Relaxed point defects in NaSiTaO5 (C2/c)

Each is one defect in a periodic cell, named by the atoms that it adds and removes. Nearby atoms may have rearranged, and its site needn't be the most stable one. Unless it was free, the lattice is the bulk crystal's, which may come from another functional.

O in place of one Ta atom (Na10O51Si10Ta9, charge +2, atomic moments summing to 2.6 μB), loosely relaxed in r2SCAN:
80
Lattice="6.5435 4.3263 -6.6514 7.0481 4.3263 6.6099 10.1937 -4.3263 -0.0311" pbc="T T T"
O 7.862 4.829 -5.428
O 16.824 0.816 -5.076
Si 12.617 1.55 -5.058
Na 9.092 2.836 -4.979
O 4.883 2.616 -4.312
O 13.622 0.575 -4.221
O 11.627 2.434 -4.101
O 10 4.77 -4.143
Ta 11.83 4.296 -3.42
Ta 15.198 -0.065 -3.242
O 10.152 -0.585 -2.782
O 6.826 3.805 -2.687
O 13.583 3.79 -2.698
O 11.888 6.158 -2.698
O 8.602 1.807 -2.564
O 15.431 1.814 -2.631
Na 10.981 1.465 -1.916
O 14.385 -0.686 -1.759
Si 21.132 2.74 -1.801
O 7.56 -0.632 -1.698
Si 7.608 2.76 -1.696
Si 14.422 2.767 -1.741
O 10.975 3.711 -1.716
O 17.792 3.755 -1.67
Si 10.857 -1.517 -1.621
Na 17.769 1.509 -1.624
Na 14.475 5.732 -1.577
Na 4.02 1.439 -1.445
O 13.396 1.804 -0.901
O 6.535 1.852 -0.861
O 11.795 -0.432 -0.823
O 9.958 6.172 -0.834
O 16.748 6.165 -0.776
O 9.76 -2.183 -0.681
O 8.411 3.747 -0.669
O 15.237 3.736 -0.736
O 4.973 -0.511 -0.647
O 22.079 3.532 -0.603
Ta 6.795 0.038 -0.076
Ta 10.219 4.266 -0.093
Ta 13.495 0.045 -0.019
Ta 16.981 4.322 0.009
O 13.581 -1.911 0.638
O 15.338 0.491 0.597
O 8.542 0.635 0.649
O 11.946 4.851 0.637
O 18.788 4.865 0.633
O 7.02 -1.794 0.711
O 17.187 2.467 0.703
O 14.082 6.46 0.739
O 10.418 2.537 0.83
Na 19.857 2.922 1.297
Na 9.359 -1.42 1.494
O 6.019 0.636 1.62
O 12.786 0.603 1.623
Si 16.149 1.536 1.562
Na 6.087 2.868 1.642
O 9.423 5.044 1.645
O 16.137 4.965 1.601
Si 12.832 5.791 1.607
Si 9.385 1.575 1.671
Na 12.741 2.845 1.729
Si 2.584 1.593 1.805
O 15.134 2.494 2.408
O 8.384 2.543 2.548
O 10.231 0.554 2.624
O 17.001 0.576 2.566
O 11.934 -1.791 2.747
O 13.561 4.82 2.665
Ta 8.621 4.437 3.171
Ta 15.406 4.271 3.27
Ta 12 0.093 3.393
O 13.863 -0.379 4.067
O 12.177 1.936 4.059
O 10.234 3.8 4.104
O 18.897 1.706 4.274
O 7.291 3.512 4.804
Si 11.17 2.819 5.005
Na 14.755 1.472 5.205
O 6.718 4.048 5.835

O in place of one Ta atom (Na10O51Si10Ta9, charge +4, atomic moments summing to 0.9 μB), loosely relaxed in r2SCAN:
80
Lattice="6.5435 4.3263 -6.6514 7.0481 4.3263 6.6099 10.1937 -4.3263 -0.0311" pbc="T T T"
Si 12.685 1.464 -5.181
Na 8.943 2.854 -5.235
O 16.874 0.906 -5.144
O 10.004 4.562 -4.387
O 13.645 0.536 -4.267
O 4.921 2.668 -4.344
O 11.665 2.301 -4.178
Ta 11.795 4.046 -3.533
Ta 8.397 0.05 -3.337
Ta 15.129 -0.105 -3.165
O 6.78 3.815 -2.666
O 13.552 3.753 -2.665
O 15.363 1.789 -2.577
O 10.085 -0.586 -2.487
O 8.607 1.847 -2.496
Na 14.957 5.55 -2.105
O 7.429 -0.551 -1.76
Si 20.872 2.78 -1.817
O 10.954 3.815 -1.774
O 14.313 -0.738 -1.694
Si 14.373 2.747 -1.654
Si 7.579 2.793 -1.667
O 17.631 3.739 -1.732
Na 17.697 1.496 -1.649
Si 10.988 -1.505 -1.543
Na 10.933 1.464 -1.529
Na 3.871 1.416 -1.205
O 13.337 1.797 -0.823
O 6.518 1.883 -0.81
O 9.792 6.164 -0.827
O 13.262 7.736 -0.783
O 16.748 6.146 -0.712
O 11.891 -0.572 -0.602
O 4.939 -0.508 -0.562
O 15.222 3.7 -0.646
O 8.369 3.769 -0.621
O 11.842 7.476 -0.575
O 9.91 -2.3 -0.458
Ta 6.77 0.057 -0.082
Ta 10.194 4.291 -0.11
Ta 17.001 4.295 0.037
Ta 13.606 0.076 0.115
O 10.804 -3.207 0.362
O 13.974 6.6 0.42
O 18.876 4.808 0.482
O 8.575 0.595 0.569
O 15.428 0.642 0.567
O 11.906 4.891 0.606
O 7.066 -1.809 0.656
O 10.445 2.509 0.707
O 17.308 2.497 0.809
O 14.041 -1.751 0.891
Na 6.245 2.918 1.363
Na 19.776 2.877 1.355
Si 12.839 5.907 1.445
Si 9.42 1.556 1.561
Si 16.223 1.59 1.631
O 6.115 0.638 1.711
O 12.855 0.66 1.714
Na 12.838 2.925 1.694
O 9.463 5.005 1.688
O 16.378 4.983 1.708
Na 9.052 -1.393 1.873
Si 3.39 1.845 2.292
O 13.757 5.003 2.418
O 8.439 2.531 2.463
O 15.222 2.547 2.488
O 10.208 0.549 2.581
O 17.005 0.541 2.618
O 12.249 -1.797 2.851
Ta 8.629 4.381 3.171
Ta 11.959 0.136 3.421
O 4.631 1.998 3.506
O 12.109 1.978 4.066
O 10.144 3.78 4.229
O 18.866 1.648 4.335
O 13.744 -0.149 4.351
O 7.102 3.083 4.679
Na 14.776 1.609 5.093
Si 11.15 2.821 5.079

O in place of one Ta atom (Na10O51Si10Ta9, charge -2, atomic moments summing to 0.9 μB), loosely relaxed in r2SCAN:
80
Lattice="6.5435 4.3263 -6.6514 7.0481 4.3263 6.6099 10.1937 -4.3263 -0.0311" pbc="T T T"
Na 8.659 2.99 -5.506
Si 12.556 1.521 -4.989
O 16.062 0.649 -4.912
O 11.569 2.471 -4.089
O 13.365 0.508 -4.026
O 9.984 4.936 -3.92
Ta 15.236 -0.018 -3.515
Ta 11.757 4.306 -3.394
Ta 8.433 0.12 -3.345
O 10.264 -0.413 -2.741
O 6.748 3.695 -2.641
O 13.546 3.773 -2.645
O 12.055 6.139 -2.557
O 15.383 1.772 -2.501
O 8.645 1.85 -2.415
Na 17.737 1.458 -1.955
Si 10.922 -1.491 -1.682
O 7.612 -0.565 -1.668
Na 11.09 1.484 -1.715
Si 14.376 2.737 -1.692
O 10.972 3.711 -1.656
O 17.791 3.695 -1.68
Si 11.046 7.071 -1.721
O 14.366 -0.713 -1.63
Si 7.575 2.791 -1.607
Na 14.289 5.714 -1.521
Na 3.762 1.388 -1.216
O 9.718 -2.237 -0.967
O 16.74 6.142 -0.85
O 13.306 1.84 -0.833
O 22.063 3.902 -0.832
O 5.003 -0.556 -0.706
O 11.818 -0.577 -0.656
O 6.625 1.848 -0.676
O 15.218 3.702 -0.668
O 8.372 3.865 -0.668
O 10.134 6.184 -0.702
Ta 13.653 -0.002 -0.098
Ta 16.993 4.311 -0.057
Ta 6.806 -0.049 -0.045
Ta 10.217 4.258 -0.031
O 2.166 0.749 0.413
O 15.384 0.702 0.584
O 18.765 4.888 0.613
O 13.773 6.407 0.554
O 6.985 -1.851 0.765
O 8.545 0.464 0.751
O 10.289 2.446 0.77
O 17.274 2.555 0.85
O 11.876 4.632 0.873
O 14 -1.653 0.967
Na 9.714 -1.598 1.207
Na 19.693 2.872 1.488
O 5.966 0.6 1.638
Si 2.713 1.593 1.611
Si 16.2 1.612 1.638
Na 6.056 2.863 1.557
O 9.314 4.969 1.648
O 16.189 5.043 1.601
Si 12.801 5.785 1.615
O 12.79 0.655 1.662
Si 9.337 1.501 1.705
Na 12.931 2.832 1.776
O 11.773 6.796 2.39
O 11.838 -1.815 2.476
O 15.223 2.557 2.538
O 16.96 0.531 2.596
O 8.338 2.49 2.555
O 10.212 0.553 2.688
O 13.643 4.896 2.727
Ta 12.025 -0.001 3.238
Ta 8.587 4.384 3.231
O 13.801 -0.575 4.004
O 10.276 3.758 4.028
O 18.934 1.786 4.094
O 12.227 1.86 4.061
Na 14.715 1.523 4.86
Si 11.205 2.77 4.944
O 7.494 3.599 4.916
O 6.824 4.124 5.941

O in place of one Ta atom (Na10O51Si10Ta9, charge -4, atomic moments summing to 0.8 μB), loosely relaxed in r2SCAN:
80
Lattice="6.5435 4.3263 -6.6514 7.0481 4.3263 6.6099 10.1937 -4.3263 -0.0311" pbc="T T T"
Si 12.616 1.519 -4.931
O 16.073 0.728 -4.832
O 4.799 2.473 -4.146
O 11.643 2.438 -4.013
O 13.392 0.495 -3.946
O 10.086 4.983 -3.93
Ta 15.277 -0.013 -3.436
Ta 8.454 0.062 -3.328
Ta 11.777 4.263 -3.334
O 10.276 -0.455 -2.718
O 6.794 3.728 -2.569
O 13.618 3.796 -2.635
O 12.1 6.113 -2.541
O 8.641 1.79 -2.41
O 15.424 1.779 -2.435
Si 10.947 6.925 -1.775
Si 10.995 -1.538 -1.674
O 7.641 -0.663 -1.673
Na 11.093 1.459 -1.669
Si 14.412 2.769 -1.662
O 11.011 3.672 -1.672
O 17.85 3.703 -1.687
O 14.422 -0.701 -1.623
Si 7.584 2.724 -1.596
Na 17.698 1.436 -1.505
Na 14.285 5.795 -1.429
Na 3.948 1.394 -1.324
O 16.772 6.12 -0.977
O 9.902 -2.345 -0.892
O 9.94 6.006 -0.927
O 13.348 1.868 -0.804
O 5.072 -0.643 -0.701
O 11.888 -0.554 -0.68
O 6.567 1.769 -0.748
O 22.033 3.526 -0.663
O 15.25 3.744 -0.656
O 8.389 3.687 -0.575
Ta 13.699 0.016 -0.072
Ta 6.835 -0.089 -0.018
O 21.004 4.101 0.026
Ta 17.009 4.409 -0.047
Na 0.402 -0.011 0.123
Ta 10.207 4.246 0.062
O 2.365 0.821 0.311
O 15.471 0.723 0.509
O 8.635 0.488 0.618
O 13.842 6.532 0.645
O 10.487 2.385 0.739
O 18.736 4.964 0.687
O 7.068 -1.854 0.85
O 17.327 2.57 0.777
O 11.958 4.726 0.765
O 14.127 -1.606 0.996
Na 9.726 -1.533 1.212
O 6.053 0.557 1.644
Si 9.439 1.483 1.617
Si 2.844 1.596 1.573
Si 16.282 1.614 1.588
Na 6.183 2.833 1.589
O 9.399 4.973 1.568
O 16.191 4.975 1.604
Si 12.865 5.807 1.629
O 12.87 0.653 1.661
Na 19.577 2.854 1.726
Na 12.856 2.839 1.783
O 11.928 -1.829 2.418
O 8.452 2.475 2.411
O 17.046 0.546 2.525
O 15.274 2.517 2.503
O 10.268 0.47 2.593
O 13.653 4.841 2.711
Ta 12.063 -0.057 3.241
Ta 8.602 4.305 3.375
O 10.472 3.799 3.918
O 13.889 -0.578 3.97
O 12.278 1.824 4.008
O 19.05 1.86 4.004
O 7.76 3.577 4.746
Na 14.963 1.424 4.854
Si 11.27 2.763 4.878

O in place of one Si atom (Na10O51Si9Ta10, charge +2, atomic moments summing to 1.7 μB), loosely relaxed in r2SCAN:
80
Lattice="6.5435 4.3263 -6.6514 7.0481 4.3263 6.6099 10.1937 -4.3263 -0.0311" pbc="T T T"
Ta 6.563 4.311 -6.569
Na 9.223 2.899 -5.09
O 15.956 0.671 -4.987
Si 12.524 1.533 -5.007
O 4.731 2.495 -4.069
O 11.509 2.493 -4.137
O 13.374 0.568 -4.011
O 10.026 4.886 -3.994
Ta 15.169 0.029 -3.35
Ta 11.76 4.267 -3.258
O 10.169 -0.572 -2.706
O 13.538 3.733 -2.655
O 8.586 1.831 -2.564
O 6.754 3.785 -2.618
O 15.398 1.81 -2.502
O 11.986 6.112 -2.476
Na 4.155 1.468 -1.853
Na 17.725 1.492 -1.788
O 17.669 3.765 -1.844
Si 10.961 -1.549 -1.652
O 14.355 -0.64 -1.705
Na 11.007 1.418 -1.714
Si 7.577 2.755 -1.668
Si 14.37 2.753 -1.656
Si 21.221 2.769 -1.652
O 7.747 -0.62 -1.554
O 10.99 3.651 -1.612
Na 14.353 5.762 -1.627
O 16.728 6.152 -0.87
O 9.96 -2.525 -0.802
O 6.541 1.813 -0.81
O 13.345 1.806 -0.808
O 9.92 6.167 -0.813
O 4.928 -0.548 -0.75
O 15.168 3.764 -0.654
O 11.778 -0.554 -0.65
O 8.464 3.672 -0.648
O 21.997 3.744 -0.636
O 8.514 -0.017 -0.413
Ta 13.608 -0.034 -0.069
Ta 17.002 4.301 -0.134
Ta 6.565 0.039 0.04
Ta 10.157 4.42 -0.026
O 18.753 4.851 0.609
O 6.934 -1.817 0.748
O 1.796 0.561 0.704
O 15.363 0.561 0.653
O 17.206 2.511 0.71
O 11.941 4.893 0.679
O 13.847 -1.832 0.781
O 13.819 6.816 0.824
O 10.761 2.414 0.978
Na 9.394 -1.418 1.371
O 9.814 1.528 1.398
Na 13.004 2.876 1.532
O 12.829 0.635 1.622
Si 16.181 1.592 1.61
O 9.33 4.825 1.635
O 16.226 5.012 1.564
O 6.099 0.642 1.729
Si 2.638 1.554 1.678
Si 12.795 5.871 1.686
Na 19.492 2.848 1.794
Na 5.898 2.912 1.822
O 10.191 0.629 2.361
O 15.161 2.572 2.448
O 11.84 -1.806 2.529
O 17.002 0.685 2.668
O 13.631 4.861 2.665
O 7.965 2.512 2.911
Ta 15.505 4.403 3.153
Ta 12.199 0.011 3.265
Ta 8.561 4.359 3.357
O 10.365 3.755 3.884
O 13.879 -0.532 3.996
O 12.228 1.828 4.05
O 19.056 1.847 4.111
Si 11.158 2.752 4.867
O 7.82 3.694 5.013
Na 14.696 1.463 5.128

O in place of one Si atom (Na10O51Si9Ta10, charge -2), loosely relaxed in r2SCAN:
80
Lattice="6.5435 4.3263 -6.6514 7.0481 4.3263 6.6099 10.1937 -4.3263 -0.0311" pbc="T T T"
Na 9.184 2.869 -5.115
O 15.986 0.601 -4.988
Si 12.569 1.531 -5.035
O 11.54 2.494 -4.225
O 4.771 2.523 -4.067
O 10.026 4.801 -4.119
O 13.412 0.572 -4.027
Ta 8.384 0.041 -3.327
Ta 15.207 0.041 -3.341
Ta 11.736 4.258 -3.312
O 13.533 3.734 -2.685
O 10.146 -0.533 -2.643
O 6.775 3.807 -2.598
O 11.927 6.141 -2.608
O 12.042 -2.439 -2.521
O 15.412 1.846 -2.518
O 8.59 1.851 -2.526
Na 14.39 5.827 -2.052
Na 4.089 1.484 -1.79
Si 11.006 -1.549 -1.686
O 7.621 -0.614 -1.674
O 14.39 -0.604 -1.682
Si 14.387 2.796 -1.677
Si 21.131 2.761 -1.724
O 10.923 3.683 -1.744
O 17.756 3.722 -1.715
Si 7.601 2.797 -1.625
Na 17.876 1.468 -1.55
Na 10.602 1.394 -1.11
O 9.966 -2.484 -0.81
O 6.59 1.818 -0.789
O 13.418 1.848 -0.772
O 22.031 3.75 -0.766
O 9.922 6.191 -0.835
O 16.775 6.183 -0.832
O 5.031 -0.573 -0.739
O 11.807 -0.551 -0.654
O 15.187 3.855 -0.738
O 8.439 3.742 -0.631
Ta 16.983 4.345 -0.061
Ta 6.769 -0.003 -0.014
Ta 13.602 0.013 -0.037
Ta 10.261 4.232 0.09
O 8.783 0.339 0.473
O 1.806 0.598 0.622
O 18.791 4.839 0.607
O 12.032 5.047 0.575
O 7.031 -1.878 0.715
O 15.398 0.534 0.677
O 17.158 2.516 0.711
O 10.758 2.666 0.748
O 13.869 -1.829 0.754
O 13.9 6.889 0.856
Na 9.4 -1.606 1.368
O 6.111 0.584 1.646
O 12.84 0.606 1.639
Si 2.663 1.528 1.62
Si 16.159 1.605 1.64
Na 19.654 2.862 1.593
O 9.39 5.011 1.632
O 16.228 4.976 1.616
Si 12.839 5.933 1.643
Na 5.918 2.849 1.74
Na 12.781 2.875 1.703
O 9.061 0.854 1.845
O 10.188 0.149 2.425
O 15.104 2.584 2.421
O 11.883 -1.903 2.534
O 7.956 2.727 2.613
O 13.628 4.912 2.639
O 16.962 0.787 2.761
Ta 11.988 -0.054 3.235
Ta 8.556 4.28 3.214
O 13.789 -0.509 3.949
O 10.386 3.783 3.924
O 12.146 1.806 3.983
Na 14.714 1.464 4.861
Si 11.202 2.786 4.885
O 7.924 3.714 5.04
Ta 7.075 4.304 6.577

O in place of one Si atom (Na10O51Si9Ta10, charge -4), loosely relaxed in r2SCAN:
80
Lattice="6.5435 4.3263 -6.6514 7.0481 4.3263 6.6099 10.1937 -4.3263 -0.0311" pbc="T T T"
Na 9.238 2.877 -5.205
O 15.957 0.695 -5.024
Si 12.569 1.577 -5.035
O 11.526 2.536 -4.249
O 4.775 2.564 -4.118
O 9.981 4.849 -4.114
O 13.408 0.64 -3.998
Ta 15.201 0.068 -3.36
Ta 11.743 4.314 -3.356
O 13.52 3.732 -2.673
O 10.065 -0.525 -2.629
O 8.496 1.822 -2.554
O 6.781 3.849 -2.629
O 11.953 6.174 -2.64
O 15.422 1.845 -2.5
Na 14.693 5.733 -2.216
O 7.337 -0.67 -1.879
Si 21.127 2.788 -1.776
O 10.88 3.698 -1.804
Si 10.979 -1.53 -1.718
O 14.367 -0.591 -1.73
Si 14.388 2.799 -1.676
Na 17.867 1.443 -1.576
Na 4.081 1.473 -1.638
Si 7.545 2.793 -1.644
O 17.944 3.647 -1.559
O 9.941 -2.468 -0.851
Na 10.366 1.314 -0.915
O 9.91 6.182 -0.933
O 6.468 1.867 -0.845
O 13.421 1.862 -0.765
O 22.009 3.753 -0.762
O 16.772 6.138 -0.834
O 4.92 -0.539 -0.678
O 11.789 -0.542 -0.685
O 15.226 3.824 -0.742
O 8.421 3.702 -0.641
Ta 6.863 0.04 -0.038
Ta 13.587 0.034 -0.028
Ta 10.259 4.298 0.008
Ta 17.024 4.313 -0.043
O 8.609 0.357 0.186
O 12.001 5.183 0.448
O 15.442 0.523 0.579
O 1.79 0.627 0.584
O 7.023 -1.874 0.683
O 13.851 -1.833 0.71
O 10.864 2.769 0.693
O 18.8 4.832 0.676
O 17.199 2.49 0.758
O 13.918 6.957 0.854
Na 9.443 -1.33 1.442
O 6.086 0.598 1.641
O 12.938 0.577 1.646
Si 2.628 1.564 1.603
Si 16.166 1.554 1.611
Na 6.003 2.843 1.648
O 9.388 5.023 1.601
O 16.211 4.964 1.608
Si 12.824 5.981 1.562
Na 12.767 2.821 1.793
Na 19.578 2.882 1.795
O 10.509 0.672 2.075
O 15.111 2.532 2.377
O 11.819 -1.853 2.476
O 8.111 2.635 2.512
O 13.585 4.896 2.492
O 16.949 0.658 2.689
Ta 8.576 4.223 3.166
Ta 11.893 -0.016 3.277
O 9.895 0.094 3.293
Ta 15.349 4.337 3.253
O 13.814 -0.493 3.902
O 10.368 3.739 3.916
O 19.048 1.916 4.024
O 12.193 1.809 4.067
Si 11.21 2.794 4.931
Na 14.536 1.457 4.957
O 7.871 3.711 4.987
Ta 17.239 0.021 6.516

O in place of one Si atom (Na10O51Si9Ta10, charge -6), loosely relaxed in r2SCAN:
80
Lattice="6.5435 4.3263 -6.6514 7.0481 4.3263 6.6099 10.1937 -4.3263 -0.0311" pbc="T T T"
Na 9.262 2.92 -5.18
O 15.922 0.647 -5.009
Si 12.575 1.584 -4.99
O 11.506 2.562 -4.256
O 4.684 2.524 -4.146
O 9.998 4.894 -4.107
O 13.464 0.755 -3.901
Ta 15.197 -0.007 -3.284
Ta 11.787 4.308 -3.284
O 15.864 3.516 -3.232
O 6.808 3.645 -2.785
O 10.079 -0.564 -2.667
O 13.467 3.672 -2.642
O 11.943 6.18 -2.636
O 12.028 -2.409 -2.525
O 8.593 1.787 -2.459
O 15.647 1.461 -2.159
Si 14.87 2.961 -2.049
O 7.434 -0.663 -1.815
Na 17.951 1.504 -1.849
Si 21.124 2.827 -1.806
O 10.82 3.748 -1.795
Si 10.983 -1.517 -1.691
O 14.312 -0.725 -1.722
Si 7.573 2.777 -1.655
O 17.94 3.769 -1.567
Na 3.95 1.444 -1.443
Na 10.377 1.329 -1.02
O 13.604 1.86 -0.887
O 9.921 6.226 -0.925
O 9.964 -2.455 -0.804
O 6.528 1.863 -0.814
O 22.016 3.766 -0.773
O 11.76 -0.475 -0.703
O 4.956 -0.444 -0.698
O 8.349 3.833 -0.711
O 15.312 3.793 -0.694
O 16.889 6.201 -0.714
Ta 13.6 0.195 -0.088
Ta 6.876 0.042 -0.02
Ta 10.178 4.347 0.026
Ta 17.015 4.347 -0.016
O 8.636 0.346 0.328
O 11.983 5.074 0.527
O 1.784 0.614 0.627
O 10.693 2.743 0.598
O 6.986 -1.88 0.671
O 13.84 -1.816 0.694
O 15.448 0.504 0.697
O 17.224 2.524 0.814
O 18.835 4.768 0.799
O 13.872 6.919 0.864
Na 9.606 -1.448 1.311
O 12.851 0.595 1.605
Si 2.641 1.607 1.604
Si 16.172 1.599 1.649
O 16.198 5.029 1.645
Si 12.782 5.955 1.597
O 6.149 0.61 1.672
O 9.394 5.064 1.653
Na 5.721 2.854 1.778
Na 12.483 2.825 1.927
Na 19.536 2.901 1.904
O 7.892 2.896 2.331
O 11.78 -1.81 2.428
O 15.068 2.586 2.352
Na 8.418 0.904 2.551
O 10.571 1.189 2.611
O 13.569 4.934 2.587
O 16.948 0.852 2.842
Ta 11.772 0.059 3.243
Ta 8.545 4.277 3.241
Ta 15.351 4.336 3.248
O 13.844 -0.476 3.855
O 10.364 3.699 3.931
O 12.369 1.846 4.223
Na 14.544 1.448 4.922
Si 11.275 2.803 4.956
O 7.877 3.738 5.012
Ta 17.232 -0.003 6.569

O in place of one Si atom (Na10O51Si9Ta10, charge +3, atomic moments summing to 0.8 μB), loosely relaxed in r2SCAN:
80
Lattice="6.5435 4.3263 -6.6514 7.0481 4.3263 6.6099 10.1937 -4.3263 -0.0311" pbc="T T T"
Ta 6.572 4.307 -6.568
Na 9.269 2.93 -5.181
O 15.968 0.65 -4.97
Si 12.517 1.534 -4.998
O 4.735 2.483 -4.061
O 11.504 2.494 -4.126
O 13.383 0.582 -4.01
O 9.984 4.898 -3.941
Ta 15.178 0.009 -3.347
Ta 11.702 4.256 -3.176
O 10.155 -0.578 -2.695
O 13.527 3.724 -2.676
O 6.748 3.735 -2.59
O 8.622 1.794 -2.514
O 15.413 1.811 -2.527
O 12.02 6.103 -2.459
Na 4.086 1.46 -1.942
Na 17.78 1.464 -1.855
Na 11.111 1.395 -1.803
O 17.708 3.736 -1.848
Na 14.401 5.759 -1.764
Si 10.957 -1.565 -1.653
O 14.358 -0.664 -1.703
Si 14.373 2.746 -1.68
Si 21.245 2.77 -1.655
Si 7.619 2.75 -1.645
O 10.984 3.614 -1.558
O 7.76 -0.593 -1.5
O 16.706 6.114 -0.908
O 9.94 -2.507 -0.786
O 13.348 1.797 -0.835
O 9.933 6.176 -0.825
O 11.78 -0.565 -0.664
O 4.813 -0.517 -0.719
O 6.645 1.76 -0.745
O 15.185 3.75 -0.681
O 8.475 3.693 -0.631
O 22.003 3.763 -0.644
O 8.491 -0.119 -0.481
Ta 17.025 4.268 -0.172
Ta 13.606 -0.045 -0.083
Ta 10.146 4.47 0.029
Ta 6.411 0.022 0.104
O 15.342 0.584 0.647
O 18.754 4.865 0.605
O 6.919 -1.79 0.736
O 1.797 0.585 0.706
O 17.203 2.516 0.745
O 11.955 4.887 0.691
O 13.857 -1.818 0.809
O 13.827 6.821 0.829
O 10.7 2.493 1.135
O 9.765 1.617 1.522
Na 13.018 2.889 1.473
O 16.24 5.054 1.526
Na 9.484 -1.449 1.628
O 12.801 0.66 1.604
Si 16.169 1.584 1.62
O 5.973 0.657 1.741
Si 2.635 1.569 1.695
Na 5.895 2.914 1.729
O 9.336 4.94 1.658
Si 12.807 5.872 1.688
Na 19.451 2.883 1.86
O 10.167 0.694 2.425
O 11.823 -1.777 2.52
O 15.167 2.571 2.478
O 8.042 2.512 2.646
O 16.96 0.629 2.668
O 13.657 4.87 2.677
Ta 15.547 4.429 3.075
Ta 12.241 0.029 3.264
Ta 8.516 4.313 3.344
O 10.339 3.699 3.838
O 13.911 -0.542 3.96
O 12.266 1.837 4.095
O 19.025 1.822 4.087
Si 11.13 2.73 4.854
O 7.822 3.695 5.017
Na 14.724 1.438 5.064

O in place of one Si atom (Na10O51Si9Ta10, charge +1, atomic moments summing to 0.9 μB), loosely relaxed in r2SCAN:
80
Lattice="6.5435 4.3263 -6.6514 7.0481 4.3263 6.6099 10.1937 -4.3263 -0.0311" pbc="T T T"
Ta 6.6 4.301 -6.603
Na 9.205 2.899 -5.076
O 15.962 0.686 -4.975
Si 12.51 1.533 -4.991
O 4.741 2.508 -4.062
O 11.487 2.481 -4.119
O 13.379 0.587 -3.994
O 10.004 4.891 -3.948
Ta 15.187 0.045 -3.368
Ta 8.46 0.074 -3.44
Ta 11.733 4.249 -3.221
O 10.156 -0.568 -2.683
O 13.538 3.715 -2.673
O 6.764 3.796 -2.602
O 8.581 1.833 -2.541
O 15.406 1.81 -2.478
O 12.008 6.104 -2.477
Na 4.058 1.455 -1.956
Na 14.428 5.773 -1.922
Na 17.751 1.495 -1.789
O 17.687 3.767 -1.824
Si 10.987 -1.592 -1.68
O 14.367 -0.647 -1.699
Si 14.361 2.75 -1.651
Si 21.243 2.766 -1.657
Na 10.945 1.41 -1.616
Si 7.582 2.77 -1.645
O 10.995 3.645 -1.588
O 7.731 -0.623 -1.543
O 16.752 6.147 -0.864
O 9.961 -2.527 -0.796
O 4.91 -0.519 -0.773
O 6.545 1.835 -0.78
O 13.333 1.806 -0.806
O 9.928 6.175 -0.834
O 15.161 3.78 -0.669
O 11.776 -0.576 -0.649
O 8.472 3.691 -0.634
O 22.016 3.738 -0.637
O 8.49 -0.02 -0.402
Ta 13.603 -0.053 -0.089
Ta 16.995 4.299 -0.127
Ta 6.536 0.049 0.044
Ta 10.151 4.465 0.022
O 15.348 0.575 0.636
O 18.742 4.833 0.642
O 6.898 -1.819 0.742
O 1.802 0.571 0.741
O 17.181 2.513 0.726
O 11.96 4.904 0.686
O 13.852 -1.824 0.814
O 13.839 6.835 0.868
O 10.766 2.439 1.023
Na 9.432 -1.406 1.334
O 9.859 1.485 1.375
Na 13.004 2.886 1.538
O 12.837 0.64 1.628
Si 16.159 1.584 1.622
O 9.355 4.94 1.632
O 16.212 5.012 1.575
O 6.041 0.617 1.728
Si 2.64 1.563 1.707
Na 5.933 2.891 1.733
Si 12.806 5.88 1.697
Na 19.423 2.859 1.949
O 10.226 0.623 2.384
O 11.838 -1.795 2.549
O 15.144 2.578 2.454
O 8.015 2.575 2.632
O 16.947 0.665 2.679
O 13.627 4.866 2.687
Ta 12.218 0.023 3.272
Ta 8.488 4.174 3.268
O 10.358 3.696 3.838
O 13.897 -0.533 3.993
O 12.264 1.825 4.079
O 19.054 1.84 4.076
Si 11.16 2.755 4.853
Na 14.703 1.455 5.145
O 7.891 3.689 5.073

O in place of one Si atom (Na10O51Si9Ta10, charge -1, atomic moments summing to 0.9 μB), loosely relaxed in r2SCAN:
80
Lattice="6.5435 4.3263 -6.6514 7.0481 4.3263 6.6099 10.1937 -4.3263 -0.0311" pbc="T T T"
O 15.974 0.587 -4.98
Si 12.553 1.53 -5.031
Na 9.151 2.877 -4.975
O 11.535 2.504 -4.214
O 4.751 2.511 -4.057
O 10.036 4.851 -4.089
O 13.4 0.583 -4.018
Ta 8.377 0.039 -3.32
Ta 15.197 0.034 -3.348
Ta 11.766 4.288 -3.321
O 10.14 -0.546 -2.665
O 13.557 3.733 -2.705
O 6.758 3.781 -2.605
O 11.985 6.159 -2.595
O 15.415 1.823 -2.496
O 8.607 1.857 -2.536
Na 14.425 5.806 -1.979
Na 4.076 1.48 -1.883
O 10.934 3.734 -1.767
O 17.701 3.743 -1.759
Si 10.989 -1.568 -1.7
O 14.362 -0.618 -1.672
Si 21.196 2.743 -1.687
Si 14.378 2.782 -1.679
O 7.644 -0.596 -1.63
Na 17.856 1.475 -1.605
Si 7.612 2.795 -1.633
Na 10.839 1.481 -1.383
O 9.929 6.2 -0.857
O 9.961 -2.501 -0.812
O 6.62 1.808 -0.777
O 13.368 1.838 -0.809
O 16.758 6.17 -0.832
O 4.979 -0.551 -0.746
O 11.778 -0.56 -0.672
O 15.169 3.823 -0.71
O 22.044 3.755 -0.732
O 8.431 3.761 -0.646
Ta 13.564 0.002 -0.061
Ta 6.676 -0.023 -0.042
Ta 16.961 4.336 -0.043
Ta 10.251 4.253 0.067
O 8.842 0.322 0.556
O 10.782 2.644 0.635
O 18.77 4.835 0.614
O 12.029 5.029 0.591
O 7.001 -1.869 0.7
O 1.798 0.606 0.662
O 15.313 0.57 0.693
O 17.146 2.51 0.725
O 13.844 -1.795 0.787
O 13.895 6.877 0.872
Na 9.454 -1.639 1.379
O 6.117 0.608 1.634
O 12.681 0.607 1.618
O 9.393 1.019 1.639
Si 2.648 1.554 1.648
Si 16.14 1.597 1.647
Na 12.796 2.881 1.639
O 9.383 4.978 1.629
O 16.198 4.971 1.614
Na 19.595 2.848 1.692
Na 5.956 2.869 1.696
Si 12.825 5.924 1.66
O 15.104 2.567 2.465
O 11.858 -1.866 2.561
O 9.94 0.178 2.583
O 8.003 2.638 2.63
O 16.94 0.703 2.714
O 13.615 4.907 2.666
Ta 8.54 4.244 3.199
Ta 12.14 -0.052 3.312
O 10.377 3.754 3.897
O 13.867 -0.502 3.959
O 12.171 1.807 4.018
O 19.065 1.87 4.063
Na 14.791 1.485 4.918
Si 11.168 2.769 4.88
O 7.926 3.707 5.039
Ta 7.101 4.288 6.593
